Relaxed structures: NbRe on amorphous ZrO2

The learned potential PET-MAD made the oxide and the electrode by melting and quenching. DFT then relaxed the atoms toward forces of 0.1 eV/Å.

A periodic stack of oxide and electrode (Nb37O84Re37Zr42), relaxed in r2SCAN:
200
Lattice="10.5 0 0 0 10.5 0 0 0 26.2259" pbc="T T T"
O 6.734 5.416 0.119
O 5.905 10.469 0.09
Zr 3.592 2.517 0.227
Zr 1.07 6.04 0.265
Zr 9.503 9.433 0.727
Zr 10.185 2.405 0.907
O 8.059 7.757 0.874
O 4.593 7.939 1.079
O 3.444 0.464 1.176
O 0.571 4.277 1.166
O 0.312 7.853 1.25
O 0.376 0.438 1.342
Zr 6.973 1.087 1.352
O 5.431 2.703 1.395
O 8.179 2.881 1.593
Zr 6.882 4.524 1.993
O 4.975 5.558 1.968
O 2.827 2.758 2.111
O 2.224 6.104 2.09
O 8.002 9.927 2.085
O 2.666 8.829 2.535
Zr 2.022 0.265 2.648
Zr 7.498 7.947 2.754
Zr 3.978 7.162 2.894
O 0.184 2.55 2.998
O 7.884 5.923 3.021
Zr 1.544 4.241 3.096
O 6.12 1.008 3.244
Zr 0.952 7.713 3.244
Zr 4.6 2.54 3.417
O 0.212 5.8 3.713
O 6.228 3.818 3.844
O 5.737 7.74 3.795
O 9.226 8.089 3.777
O 0.752 9.698 3.882
O 3.131 1.118 4.181
O 3.422 4.131 4.162
O 8.856 0.659 4.401
O 2.579 7.134 4.49
Zr 9.859 2.415 4.915
Zr 9.211 6.314 4.998
Zr 6.846 0.594 5.126
O 1.102 3.673 5.073
O 5.184 9.808 5.303
O 8.966 4.314 5.377
Zr 9.908 9.741 5.474
O 5.172 2.04 5.565
O 7.736 9.207 5.608
O 0.209 7.713 5.733
O 7.185 6.29 5.783
Zr 6.789 4.144 5.888
O 0.456 1.05 5.951
O 7.834 2.252 5.956
Zr 5.959 8.016 6.045
Zr 3.667 0.337 6.066
Zr 2.847 3.753 6.085
O 2.356 9.449 6.38
O 4.834 4.378 6.541
Zr 2.202 7.498 6.515
O 4.26 7.142 6.58
O 2.56 5.424 7.135
O 2.926 1.988 7.226
Nb 9.611 4.338 7.455
Re 7.915 9.331 7.737
Nb 5.256 2.678 7.836
Re 9.987 7.455 7.772
Nb 8.023 1.68 7.908
Nb 0.734 1.799 7.904
Re 7.537 6.439 7.936
Nb 4.694 5.815 8.165
Re 5.787 10.492 8.499
Nb 1.424 5.041 8.773
Re 10.037 10.164 8.887
Re 7.062 4.2 9.109
Re 5.718 8.033 9.174
Nb 3.658 1.133 9.36
Re 9.613 2.968 9.666
Re 9.318 5.727 9.706
Nb 0.94 7.758 9.9
Re 8.373 8.165 10.095
Re 3.507 8.913 10.077
Re 4.114 3.869 10.163
Re 1.459 0.129 10.406
Re 8.159 0.182 10.501
Nb 6.397 2.117 10.472
Re 1.874 2.667 10.526
Re 3.531 6.363 10.491
Re 6.715 6.334 10.753
Nb 5.71 9.965 11.232
Nb 0.775 4.816 11.379
Re 9.669 1.732 11.851
Nb 8.384 4.177 11.983
Re 4.126 1.769 12.119
Re 9.525 6.834 12.055
Nb 10.323 9.521 12.077
Nb 5.616 4.441 12.36
Nb 2.986 9.805 12.519
Re 3.059 4.506 12.588
Nb 4.957 7.373 12.577
Nb 7.544 8.815 12.919
Nb 1.831 7.357 13.009
Nb 1.554 1.892 13.137
Nb 7.031 1.575 13.314
Re 7.562 6.022 13.639
Nb 0.416 5.264 13.906
Re 5.377 10.15 14.037
Re 9.654 2.989 14.104
Re 9.403 0.352 14.234
Nb 4.434 2.915 14.403
Re 1.119 9.537 14.601
Nb 9.441 7.93 14.664
Nb 3.63 5.745 14.817
Re 7.115 3.953 14.972
Nb 3.727 8.418 15.081
Nb 3.277 0.715 15.23
Re 1.874 3.638 15.506
Re 7.387 10.081 15.562
Nb 6.566 7.047 15.822
Re 0.707 1.321 15.87
Nb 9.493 4.971 16.058
Nb 1.33 7.158 16.12
Re 5.943 1.704 16.222
Re 8.683 2.049 16.296
Re 4.963 4.253 16.589
Re 9.786 9.746 16.876
Re 2.318 9.729 17.085
Nb 5.177 9.844 17.303
Nb 4.422 6.728 17.442
Nb 3.071 2.304 17.575
Nb 2.141 4.991 17.748
Nb 9.612 7.297 17.693
Nb 7.299 4.141 17.776
Re 7.503 8.543 17.799
Nb 10.437 3.074 17.966
Nb 7.447 0.995 18.24
Re 0.833 0.58 18.414
O 6.645 2.8 19.237
O 4.565 5.778 19.417
O 5.518 10.398 19.366
O 10.259 7.318 19.612
O 3.598 2.019 19.7
O 1.774 5.515 19.731
O 8.305 5.033 19.763
O 7.164 8.238 19.8
Zr 3.452 10.364 19.762
Zr 6.586 6.315 19.932
Zr 4.894 3.641 19.957
O 8.151 1.111 20.238
O 10.333 3.29 20.247
Zr 10.301 5.417 20.304
Zr 0.483 9.073 20.354
O 1.336 0.597 20.468
O 2.604 8.536 20.502
Zr 8.084 3.06 20.733
Zr 3.235 6.606 20.757
Zr 7.152 9.987 20.899
Zr 1.877 2.569 20.967
O 9.144 9.338 21.131
O 6.376 4.65 21.275
O 3.337 4.21 21.374
O 5.178 7.128 21.363
O 5.927 2.307 21.731
O 10.251 5.663 22.2
O 5.52 9.84 22.155
O 3.059 1.123 22.341
O 0.725 8.746 22.558
O 8.548 3.175 22.732
O 2.737 6.573 22.699
O 7.822 0.231 22.942
O 1.389 3.079 22.921
Zr 4.965 1.191 23.136
Zr 5.584 7.924 23.161
O 7.614 7.989 23.18
Zr 9.341 9.35 23.164
Zr 6.251 4.078 23.289
Zr 2.982 4.653 23.573
O 10.279 0.652 23.733
O 4.342 3.193 23.653
O 4.979 5.677 23.839
Zr 9.851 4.662 23.92
O 7.803 5.314 23.924
Zr 2.154 8.195 23.953
O 4.006 8.96 24.003
Zr 1.736 1.181 24.104
Zr 8.457 1.679 24.249
O 6.54 2.282 24.404
O 1.271 5.113 24.598
O 3.846 1.043 24.925
O 1.836 9.828 25.045
O 9.325 8.671 25.084
O 9.608 3.093 25.217
Zr 7.902 6.973 25.204
O 5.917 7.652 25.173
O 9.716 6.031 25.506
O 2.656 7.116 25.592
O 1.629 2.227 25.799
O 3.555 4.486 25.838
Zr 4.16 9.609 26.119
O 8.669 0.831 26.194
Zr 4.81 6.14 26.171

A periodic stack of oxide and electrode (Nb37O84Re37Zr42), relaxed in r2SCAN:
200
Lattice="10.5 0 0 0 10.5 0 0 0 26.5549" pbc="T T T"
O 5.734 7.628 0.035
Zr 7.144 1.309 0.15
Zr 2.265 3.82 0.18
O 8.044 9.91 0.153
Zr 6.83 6.009 0.609
O 2.839 1.833 0.668
Zr 9.313 3.525 0.796
O 3.143 6.645 0.811
O 0.443 4.873 1.063
O 5.383 1.11 1.334
Zr 1.813 8.713 1.291
O 7.488 2.858 1.447
O 0.104 7.381 1.521
Zr 9.044 8.883 1.618
O 8.418 5.184 1.784
O 10.411 2.356 1.956
O 3.366 3.945 1.972
O 3.262 10.128 2.001
O 5.633 5.449 2.115
O 0.344 9.918 2.129
Zr 3.812 2.013 2.528
Zr 3.59 5.89 2.684
O 8.424 0.015 2.778
Zr 10.35 5.958 3.027
O 8.268 7.63 2.969
O 2.504 7.816 2.966
Zr 10.197 1.072 3.335
Zr 7.205 4.173 3.31
O 5.902 9.203 3.391
O 1.644 5.116 3.455
O 2.042 1.94 3.592
O 5.641 2.858 3.561
Zr 3.879 9.221 3.748
Zr 6.746 0.593 3.945
O 8.343 2.189 3.988
O 4.559 0.758 4.19
O 9.272 4.746 4.211
O 4.515 7.123 4.231
O 6.596 5.591 4.549
Zr 6.844 7.686 4.515
Zr 1.688 3.586 4.827
O 3.648 4.305 4.826
O 0.341 6.94 4.759
O 0.098 1.991 5.272
O 2.6 9.577 5.293
O 7.344 9.771 5.455
Zr 4.708 2.543 5.585
O 10.466 9.794 5.591
O 6.657 1.729 5.71
O 8.391 7.455 5.817
Zr 4.691 5.829 5.993
Zr 8.686 2.486 6.059
Zr 1.562 7.994 6.125
O 2.735 2.229 6.236
Zr 9.605 5.841 6.154
Zr 1.45 0.548 6.396
O 0.775 4.456 6.439
O 5.923 7.333 6.456
O 5.588 4.107 6.589
O 8.282 4.369 6.568
O 2.931 6.638 6.748
Zr 8.968 9.175 6.824
O 8.605 0.843 7.245
O 10.408 7.445 7.29
Nb 6.436 0.538 7.463
Re 3.499 1.632 8.143
Re 5.905 3.064 8.268
Nb 6.052 7.532 8.447
Re 4.389 9.719 8.407
Nb 0.807 4.05 8.5
Re 8.524 4.388 8.578
Re 1.753 9.65 8.785
Nb 3.054 7.105 8.895
Nb 8.597 1.848 9.218
Nb 10.429 6.899 9.276
Re 0.774 1.666 9.464
Re 7.366 9.338 9.581
Re 9.9 9.907 9.616
Re 5.769 1.109 9.895
Nb 3.744 3.461 9.902
Re 8.039 6.345 10.147
Re 4.977 6.064 10.345
Re 6.702 4.058 10.355
Re 2.95 0.679 10.485
Re 1.919 5.481 10.67
Nb 9.832 4 10.945
Nb 4.594 9.193 10.865
Nb 1.466 8.66 11.243
Re 9.156 8.488 11.517
Re 6.441 7.485 11.787
Nb 10.216 0.927 11.877
Nb 2.058 2.598 12.017
Re 7.561 2.535 12.14
Nb 7.445 10.314 12.116
Nb 5.017 1.587 12.302
Nb 4.666 4.481 12.497
Nb 10.423 6.481 12.525
Nb 3.384 7.046 12.504
Re 7.709 5.194 12.739
Re 1.719 4.806 13.324
Re 5.372 9.266 13.371
Nb 2.749 10.267 13.375
Nb 9.698 3.615 13.697
Re 8.099 7.491 13.824
Re 10.065 9.553 13.842
Re 3.554 2.728 14.219
Re 8.449 1.313 14.321
Re 1.561 7.731 14.28
Nb 5.796 6.609 14.511
Nb 0.888 1.544 14.614
Nb 6.614 3.472 14.662
Re 5.359 0.86 14.902
Nb 7.346 9.563 15.196
Nb 3.568 5.373 15.348
Re 0.589 5.553 15.489
Nb 3.885 8.565 15.474
Nb 8.45 5.505 15.731
Nb 9.901 7.94 16.129
Re 1.347 9.746 16.123
Re 1.858 3.46 16.201
Nb 9.316 2.965 16.33
Re 9.611 0.272 16.525
Nb 3.187 0.967 16.45
Re 4.714 3.011 16.719
Re 6.962 7.486 16.734
Re 7.024 1.299 16.916
Re 5.846 5.157 16.92
Re 1.885 7.23 17.072
Re 4.291 7.008 17.54
Nb 5.506 9.62 17.667
Nb 1.05 1.829 18.045
Nb 0.301 5.032 17.977
Re 8.075 9.332 17.985
Nb 7.214 3.5 18.34
Nb 3.164 4.407 18.361
Nb 2.917 9.427 18.368
Nb 4.753 1.656 18.926
Nb 8.733 1.473 18.956
Zr 0.09 9.407 19.246
O 1.058 3.492 19.436
O 4.725 10.093 19.604
O 0.191 6.076 19.754
O 8.672 8.859 19.868
O 6.052 3.181 20.104
Zr 2.301 6.794 20.064
O 8.819 3.368 20.176
O 1.887 8.917 20.313
O 3.332 4.986 20.44
O 10.265 0.592 20.466
Zr 6.713 9.508 20.475
O 7.627 0.768 20.924
Zr 0.058 4.439 20.977
Zr 4.275 3.382 21.212
Zr 3.397 9.873 21.393
O 3.209 1.529 21.542
O 3.941 7.708 21.464
O 7.007 7.722 21.465
Zr 7.404 3.59 21.654
O 1.264 6.059 21.896
O 8.815 5.208 21.983
O 5.312 10.041 22.119
Zr 9.222 0.422 22.22
O 5.938 4.981 22.359
Zr 8.822 7.158 22.517
O 9.929 8.966 22.497
Zr 5.443 7.053 22.616
O 5.782 2.517 22.678
O 0.77 3.639 22.803
O 8.591 2.426 22.886
O 2.255 10.085 23.062
O 3.352 3.628 23.151
Zr 2.219 1.736 23.412
Zr 2.179 5.358 23.493
O 0.19 0.993 23.587
Zr 5.857 0.717 23.668
O 7.643 10.192 23.722
O 7.463 7.2 23.901
O 4.224 5.897 24.016
O 2.37 7.502 24.023
Zr 0.899 8.787 24.019
O 10.205 6.976 24.089
O 5.186 8.321 24.212
Zr 9.94 2.889 24.358
Zr 5.28 3.949 24.381
O 3.846 1.161 24.529
O 6.346 2.286 25.149
O 1.352 2.7 25.187
Zr 7.064 8.659 25.291
O 1.601 5.45 25.405
O 9.464 4.568 25.492
Zr 3.889 7.325 25.514
O 6.512 5.01 25.558
O 5.822 10.368 25.633
O 3.931 4.007 25.801
O 9.016 2.012 25.977
O 0.524 8.562 25.999
Zr 10.343 6.411 26.091
O 3.051 9.132 26.146
Zr 4.002 0.38 26.483
O 8.4 7.357 26.539

A periodic stack of oxide and electrode (Nb37O84Re37Zr42), relaxed in r2SCAN:
200
Lattice="10.5 0 0 0 10.5 0 0 0 26.3397" pbc="T T T"
O 5.322 2.522 0.041
O 2.778 2.178 0.12
Zr 3.736 4.15 0.219
Zr 7.406 9.491 0.195
O 5.456 5.388 0.264
Zr 7.432 2.185 0.361
O 9.415 3.192 0.392
O 1.552 8.262 0.576
O 0.769 0.758 0.843
O 8.553 0.618 0.999
O 9.434 8.811 1.006
O 6.039 0.415 1.127
O 2.752 5.734 1.136
O 7.727 6.135 1.333
O 3.346 10.409 1.422
O 0.122 5.903 1.721
Zr 5.747 6.809 1.706
O 1.183 3.374 1.821
O 4.35 8.199 1.885
O 6.921 8.565 2.017
O 7.315 3.194 2.107
Zr 2.369 1.67 2.267
O 3.813 3.624 2.332
Zr 9.632 3.759 2.429
Zr 9.125 7.174 2.448
Zr 9.944 10.471 2.424
Zr 2.338 8.586 2.459
Zr 5.238 9.937 2.887
Zr 2.134 4.977 3.013
O 1.488 0.011 3.181
Zr 5.611 2.781 3.241
O 0.181 8.472 3.22
O 4.171 1.271 3.318
O 9.934 1.954 3.32
O 8.701 5.277 3.375
O 5.695 6.201 3.566
O 6.569 1.034 3.732
O 2.296 6.922 3.674
O 3.602 9.32 4.021
O 8.939 10.13 4.119
O 0.438 4.398 4.176
O 2.087 2.208 4.462
O 8.601 7.426 4.536
O 6.157 9.14 4.635
O 3.08 4.903 4.903
Zr 2.536 0.129 5.12
O 5.527 3.414 5.061
Zr 6.316 7.197 5.144
Zr 7.416 0.112 5.306
Zr 9.355 5.499 5.271
Zr 0.144 2.414 5.382
Zr 10.188 8.8 5.379
O 8.901 3.528 5.469
O 0.492 0.356 5.813
Zr 2.669 6.758 5.82
O 0.431 6.769 5.863
O 7.274 5.581 6.025
O 1.863 8.847 6.021
Zr 3.495 3.268 6.083
O 4.58 7.365 6.201
O 3.562 1.169 6.503
O 8.542 9.354 6.457
O 7.84 1.581 6.6
Zr 7.067 3.555 6.712
O 1.479 3.162 6.797
O 5.155 3.044 7.507
Nb 0.122 6.675 7.948
Nb 7.652 6.172 8.002
Re 5.143 8.452 8.044
Nb 1.112 9.966 8.021
Re 2.023 4.646 8.252
Nb 8.521 8.726 8.335
Nb 8.608 1.78 8.5
Nb 3.64 0.934 8.58
Re 0.693 2.272 8.716
Re 9.483 4.457 8.778
Nb 4.647 4.522 8.914
Re 6.006 2.031 9.192
Nb 2.967 6.686 9.484
Re 6.432 10.152 9.52
Re 3.565 9.182 9.773
Re 9.557 10.449 9.92
Nb 5.989 7.356 10.062
Nb 7.133 4.468 10.223
Nb 0.783 8.356 10.351
Re 1.712 0.578 10.481
Nb 8.899 6.911 10.498
Nb 0.672 5.323 10.62
Nb 2.619 3.44 10.751
Re 10.352 2.513 11.108
Re 5.082 2.839 11.312
Nb 7.682 1.631 11.427
Re 4.824 5.402 11.567
Nb 4.719 0.301 11.702
Re 8.992 4.681 11.946
Nb 7.526 9.294 11.9
Re 4.589 8.21 12.329
Nb 2.604 6.265 12.473
Re 2.29 9.318 12.503
Nb 10.184 10.335 12.485
Re 7.106 6.724 12.632
Nb 0.08 7.22 12.918
Nb 1.814 1.651 12.991
Nb 6.644 4.156 13.33
Re 3.772 3.443 13.488
Nb 0.819 4.359 13.53
Re 6.191 1.411 13.643
Nb 9.274 2.559 13.595
Re 4.92 6.195 14.202
Re 8.676 8.264 14.227
Re 5.96 9.093 14.217
Re 8.385 0.279 14.539
Re 8.611 5.457 14.606
Nb 3.693 0.36 14.787
Re 0.71 9.412 14.804
Nb 2.996 8.077 14.896
Re 0.479 1.32 15.273
Re 2.513 5.385 15.306
Re 5.082 2.843 15.615
Re 7.73 2.905 15.631
Re 2.456 2.879 15.764
Nb 10.494 6.856 15.778
Re 10.243 3.833 16.025
Re 6.434 0.484 16.238
Re 6.133 5.17 16.175
Nb 7.216 7.642 16.247
Re 9.33 9.473 16.741
Re 4.741 9.178 16.909
Re 4.191 6.604 16.963
Re 9.13 1.427 17.146
Nb 1.831 10.354 17.223
Re 8.439 5.157 17.29
Nb 1.262 5.216 17.626
Nb 4.201 1.306 17.77
Nb 4.05 4.15 17.89
Nb 6.793 2.81 18.01
Nb 1.121 2.444 18.093
Nb 7.266 9.837 18.392
Nb 9.381 7.477 18.476
Nb 5.915 7.294 18.829
O 1.879 9.813 19.337
O 1.098 6.271 19.365
Zr 3.87 9.466 19.687
O 4.371 0.971 19.815
O 0.357 2.196 19.902
O 4.222 4.306 19.931
Zr -0.001 10.464 19.921
O 6.928 3.152 19.959
Zr 7.87 4.971 20.038
O 6.258 9.16 20.093
O 4.214 7.479 20.203
O 10.121 8.392 20.242
Zr 2.992 5.918 20.315
Zr 5.079 2.61 20.837
O 6.659 6.506 20.851
Zr 8.055 8.539 21.012
O 9.493 4.62 21.101
Zr 0.068 6.449 21.149
O 8.929 10.384 21.419
O 0.913 0.784 21.82
Zr 0.165 2.96 21.768
O 1.382 4.763 21.773
O 1.814 7.443 21.767
O 3.463 2.631 22.156
O 3.772 5.593 22.246
O 3.632 9.921 22.157
O 9.114 7.236 22.313
O 6.089 1.292 22.353
O 5.96 4.019 22.394
Zr 5.693 6.108 22.57
O 9.063 2.413 22.752
Zr 2.504 0.986 22.959
O 7.288 9.136 22.977
O 4.727 7.874 23.276
Zr 5.453 9.91 23.349
Zr 8.643 0.61 23.366
Zr 2.674 8.082 23.399
Zr 2.565 4.489 23.506
O 1.338 2.764 23.651
Zr 5.801 2.695 23.939
O 7.206 6.088 23.864
O 4.317 1.123 24.208
Zr 8.795 7.587 24.247
O 2.156 9.894 24.442
O 4.237 4.008 24.528
O 2.494 6.396 24.503
O 0.409 7.895 24.593
O 10.36 1 24.744
O 7.152 1.021 24.787
O 8.953 9.534 24.891
O 7.277 3.575 25.114
O 9.502 5.971 25.414
O 5.424 9.564 25.365
O 1.648 4.373 25.561
O 7.317 7.649 25.728
Zr 0.411 9.678 25.684
Zr 7.495 5.448 25.795
Zr 0.684 2.509 25.892
Zr 1.024 6.372 26.121
Zr 4.394 0.644 26.217

A periodic stack of oxide and electrode (Nb37O84Re37Zr42), relaxed in r2SCAN:
200
Lattice="10.5 0 0 0 10.5 0 0 0 26.1125" pbc="T T T"
Zr 3.243 9.404 0.1
O 8.339 2.864 0.238
Zr 6.366 8.669 0.224
Zr 6.114 1.75 0.378
Zr 3.797 6.037 0.38
O 7.423 -0.001 0.626
O 10.194 9.075 1.214
O 2.192 0.022 1.349
O 4.397 1.938 1.329
O 0.193 3.762 1.426
O 3.001 7.716 1.376
O 9.825 1.211 1.595
O 2.898 4.535 1.724
O 10.418 6.556 1.783
O 5.074 9.299 1.758
O 7.757 4.768 1.929
O 5.169 6.371 1.973
O 7.574 8.311 1.969
O 7.069 1.826 2.392
Zr 8.917 2.951 2.482
Zr 0.722 0.132 2.645
Zr 1.187 5.214 2.679
Zr 3.453 2.753 2.795
Zr 7.023 10.224 2.905
Zr 9.395 7.926 2.986
Zr 4.146 7.909 3.116
Zr 6.439 5.466 3.281
O 0.798 8.769 3.419
O 1.743 1.738 3.476
O 8.876 9.857 3.595
O 4.951 4.051 3.718
O 2.547 6.6 3.745
O 10.091 4.333 3.755
O 4.498 1.567 4.153
O 9.636 1.843 4.235
O 7.813 6.743 4.192
O 5.824 9.029 4.206
O 2.223 4.08 4.275
O 7.546 4.039 4.513
O 3.223 9.151 4.561
O 5.122 6.599 4.667
O 10.267 6.971 4.822
O 6.908 0.804 4.856
Zr 6.041 2.726 5.084
Zr 0.738 2.791 5.108
Zr 3.553 5.302 5.268
Zr 1.453 8.196 5.278
Zr 4.681 10.428 5.309
Zr 9.052 5.384 5.419
Zr 8.958 0.342 5.625
O 0.521 10.094 5.615
Zr 6.598 7.687 5.888
O 0.156 4.443 6.189
O 8.045 9.08 6.181
O 2.498 6.665 6.303
O 4.997 4.181 6.365
O 5.154 1.54 6.743
O 7.535 5.975 6.768
O 5.427 9.304 6.939
Nb 1.33 0.537 7.243
Nb 3.583 2.853 7.457
Nb 7.355 9.723 8.109
Re 9.531 1.454 8.151
Nb 6.785 1.9 8.178
Nb 0.504 4.511 8.167
Nb 6.291 4.548 8.167
Nb 4.124 0.228 8.274
Nb 2.863 6.749 8.298
Nb 5.191 7.921 8.537
Nb 8.226 6.572 8.81
Re 2.006 9.232 8.878
Re 1.701 2.524 9.219
Nb 9.768 8.998 9.287
Nb 8.963 3.544 9.607
Re 0.809 6.687 9.677
Nb 4.329 2.82 10.073
Re 8.173 0.541 10.241
Re 5.115 5.683 10.168
Re 2.607 4.781 10.287
Re 0.308 0.815 10.434
Re 5.532 0.26 10.555
Re 4.07 8.485 10.676
Nb 6.959 8.305 10.752
Re 2.92 0.535 10.877
Nb 6.672 2.73 10.991
Re 9.481 6.844 11.276
Nb 1.362 8.75 11.475
Nb 0.247 4.459 11.633
Nb 7.384 5.249 11.616
Re 2.698 6.547 12.028
Re 9.405 9.522 12.066
Re 2.158 2.635 12.202
Nb 9.172 2.054 12.339
Re 5.289 7.106 12.546
Re 4.472 4.527 12.665
Re 4.653 1.913 12.802
Nb 7.035 0.112 12.865
Re 0.865 0.505 13.09
Nb 4.032 9.728 13.087
Re 7.91 7.611 13.231
Nb 6.979 3.107 13.766
Re 9.157 5.074 13.816
Nb 0.285 7.185 13.87
Nb 1.886 4.591 14.021
Re 10.406 2.86 14.515
Re 6.45 5.715 14.467
Re 2.756 1.51 14.615
Re 6.052 8.684 14.63
Nb 3.581 6.938 14.684
Re 1.904 9.294 14.685
Nb 9.29 9.618 14.673
Re 5.612 0.879 15.064
Nb 4.687 3.906 15.406
Re 8.092 1.346 15.651
Re 0.488 0.715 16.035
Re 8.182 4.078 16.038
Nb 8.216 7.331 16.031
Re 0.129 5.303 16.11
Re 3.909 9.511 16.128
Re 1.995 3.088 16.424
Re 2.643 5.505 16.639
Nb 0.835 7.948 16.607
Re 5.388 7.229 16.666
Re 4.231 1.737 17.051
Nb 10.089 2.862 17.487
Re 6.525 5.217 17.453
Nb 6.253 9.785 17.459
Nb 9.278 9.987 17.513
Nb 6.774 2.179 17.67
Nb 2.304 0.14 17.814
Nb 9.103 6.002 18.084
Nb 3.283 7.643 18.142
Nb 4.195 4.046 18.275
O 7.26 5.834 19.313
O 0.026 2.921 19.538
O 5.899 9.667 19.543
O 9.785 10.056 19.587
O 7.273 2.127 19.662
Zr 0.679 8.246 19.692
O 2.363 0.861 19.765
O 9.908 6.702 19.865
O 2.45 4.18 19.957
O 1.935 6.611 20.015
O 4.276 7.649 20.003
Zr 6.375 7.579 20.042
Zr 7.727 0.099 20.209
Zr 0.499 4.925 20.174
O 4.851 4.092 20.274
Zr 0.373 1.19 20.434
Zr 6.94 4.025 20.382
Zr 3.847 9.711 20.555
Zr 3.414 2.528 20.8
Zr 3.64 5.804 20.957
O 7.813 8.634 21.009
O 1.954 9.177 21.163
O 8.681 4.561 21.324
O 9.134 1.226 21.465
O 4.365 0.946 21.613
O 5.686 6.291 21.68
O 1.582 1.894 21.982
O 6.393 3.093 22.184
O 0.653 4.889 22.186
O 6.924 0.214 22.253
O 4.686 8.951 22.284
O 3.508 4.135 22.446
O 2.832 6.838 22.607
O 10.353 9.168 22.61
Zr 7.993 1.956 23.017
Zr 9.232 5.363 23.105
O 8.017 7.029 23.114
Zr 1.624 8.497 23.146
Zr 8.394 9.091 23.084
Zr 5.136 0.05 23.456
Zr 5.966 6.888 23.726
O 9.283 3.331 23.776
Zr 5.21 3.604 23.821
Zr 2.084 5.295 23.752
O 0.422 6.763 23.787
Zr 2.013 1.58 23.903
O 6.946 4.935 23.935
O 2.841 10.156 23.949
O 3.938 2.016 24.106
O 8.672 0.395 24.164
O 6.528 8.899 24.172
O 6.42 1.843 24.397
O 4.284 5.422 24.505
O 1.565 3.489 24.6
O 9.094 8.539 25.131
O 0.44 1.249 25.225
O 1.511 8.619 25.282
O 9.466 5.319 25.379
O 4.535 7.804 25.443
O 5.011 10.452 25.599
Zr 10.299 3.2 25.66
O 1.91 5.983 25.721
O 6.787 6.728 25.772
Zr 0.092 7.308 25.901
O 5.727 3.777 25.989
Zr 7.491 4.857 25.978
Zr 9.409 10.445 26.018
